Relaxed surfaces of CoNiN (P4/mmm)

Miller indices refer to the conventional cell with roughly a = 2.8 Å, c = 3.7 Å. A slab's termination, or an adsorbate's site, needn't be the most stable one. Unless it was free, the lattice is the bulk crystal's, which may come from another functional.

A (110) slab (6 Co, 6 N and 6 Ni atoms), relaxed in r2SCAN:
18
Lattice="3.6436 0 0 0 3.9245 0 0 0 23.8314" pbc="T T F"
N 0 1.962 6.902
Ni 1.822 1.962 6.994
Co 0 0 7.058
Co 0 1.962 8.878
N 0 0 9.002
Ni 1.822 0 9.07
N 0 1.962 10.93
Ni 1.822 1.962 10.905
Co 0 0 10.95
N 0 0 12.902
Ni 1.822 0 12.927
Co 0 1.962 12.882
N 0 1.962 14.829
Ni 1.822 1.962 14.761
Co 0 0 14.954
Ni 1.822 0 16.838
Co 0 1.962 16.774
N 0 0 16.929

A (101) slab (20 Co, 20 N and 20 Ni atoms, net moment 1.7 μB), relaxed in r2SCAN:
60
Lattice="5.3552 0 0 0.3971 9.4936 0 0 0 25.0583" pbc="T T F"
N 2.817 0.078 7.206
N 0.092 1.491 7.252
N 4.663 4.393 7.717
Ni 1.44 0.721 8.086
Co 4.17 0.695 8.146
Co 0.198 2.891 8.237
Co 0.882 5.255 8.241
Ni 3.67 5.796 8.233
N 2.075 6.713 8.218
Co 3.203 8.177 8.243
Ni 0.624 7.801 8.288
Ni 3.231 3.438 8.401
N 1.612 3.694 9.178
N 4.698 8.606 9.295
Co 1.811 2.137 10.23
Ni 2.009 6.879 10.163
Co 4.665 6.921 10.302
Co 0.751 9.402 10.323
Ni 4.493 2.172 10.394
Ni 0.572 4.41 10.527
Co 3.123 4.642 10.519
Ni 3.481 9.324 10.451
N 1.751 0.594 11.434
N 3.205 2.892 11.443
N 4.625 5.321 11.405
N 0.803 7.663 11.416
Ni 0.456 1.347 12.505
Ni 1.971 3.676 12.536
Co 0.848 6.071 12.465
Ni 3.436 6.14 12.537
Co 2.216 8.384 12.454
Co 3.168 1.342 12.6
Co 4.566 3.701 12.618
Ni 4.902 8.419 12.576
N 0.733 4.458 13.649
N 4.576 2.077 13.671
N 2.165 6.843 13.673
N 3.623 9.203 13.704
Ni 1.711 0.394 14.547
Co 0.802 2.805 14.564
Ni 4.816 5.386 14.56
Co 2.093 5.235 14.744
Co 3.608 7.607 14.715
Ni 0.876 7.655 14.676
Ni 3.338 2.924 14.804
Co 4.532 0.423 14.977
N 0.684 0.893 16.079
N 4.15 6.237 16.067
Co 2.438 1.344 16.645
N 3.323 2.848 16.685
Ni 5.176 2.398 16.779
Ni 1.772 3.809 16.783
Co 4.01 4.497 16.765
Co 1.765 8.806 16.8
Co 0.441 5.857 16.858
Ni 2.622 6.59 16.934
Ni 4.676 8.019 16.929
N 3.465 9.304 17.165
N 0.222 4.176 17.534
N 1.045 7.387 17.533

A (210) slab (18 Co, 18 N and 18 Ni atoms, net moment 1 μB), relaxed in r2SCAN with the first 24 atoms held:
54
Lattice="3.6436 0 0 0 12.4105 0 0 0 25.81" pbc="T T F"
Co 0 1.241 10.733
Co 0 7.446 10.733
N 0 5.585 11.354
Ni 1.822 5.585 11.354
N 0 11.79 11.354
Ni 1.822 11.79 11.354
Co 0 3.723 11.974
Co 0 9.928 11.974
N 0 1.862 12.595
Ni 1.822 1.862 12.595
N 0 8.067 12.595
Ni 1.822 8.067 12.595
Co 0 0 13.215
Co 0 6.205 13.215
N 0 4.344 13.836
Ni 1.822 4.344 13.836
N 0 10.549 13.836
Ni 1.822 10.549 13.836
Co 0 2.482 14.456
Co 0 8.687 14.456
N 0 0.621 15.077
Ni 1.822 0.621 15.077
N 0 6.826 15.077
Ni 1.822 6.826 15.077
N 0 8.801 6.537
Ni 1.822 8.808 6.638
Co 0 10.553 7.041
N 0 12.215 7.829
Ni 1.822 12.222 7.886
Co 0 8.427 8.327
Co 0 1.549 8.39
N 0 6.642 8.918
Ni 1.822 6.721 9.031
Co 0 11.224 9.502
Co 0 4.834 9.575
N 0 2.91 9.653
Ni 1.822 2.951 9.791
N 0 9.336 10.043
Ni 1.822 9.258 10.217
Co 0 11.225 15.756
Co 0 4.96 15.852
Ni 1.822 9.276 16.215
N 0 9.372 16.233
N 0 3.095 16.344
Ni 1.822 3.139 16.285
Co 0 1.31 16.9
Co 0 7.476 17.142
Ni 1.822 5.721 17.481
Ni 1.822 11.907 17.536
N 0 5.687 17.558
N 0 11.954 17.649
Co 0 10.083 18.007
Ni 1.822 8.386 18.643
N 0 8.409 18.777

A (100) slab (8 Co, 8 N and 8 Ni atoms), relaxed in r2SCAN:
24
Lattice="3.6436 0 0 0 5.5501 0 0 0 25.1203" pbc="T T F"
N 0 4.163 7.069
Ni 1.822 4.163 7.129
Co 0 2.91 8.426
Co 0 5.415 8.426
N 0 1.387 9.614
Ni 1.822 1.387 9.763
N 0 4.162 9.904
Ni 1.822 4.163 9.992
Co 0 0.038 11.161
Co 0 2.736 11.161
Ni 1.822 1.387 12.548
N 0 1.387 12.566
N 0 4.162 12.554
Ni 1.822 4.162 12.572
Co 0 2.814 13.959
Co 0 5.511 13.959
Ni 1.822 1.387 15.129
N 0 1.387 15.216
Ni 1.822 4.162 15.358
N 0 4.162 15.506
Co 0 0.135 16.694
Co 0 2.64 16.694
Ni 1.822 1.388 17.991
N 0 1.388 18.051
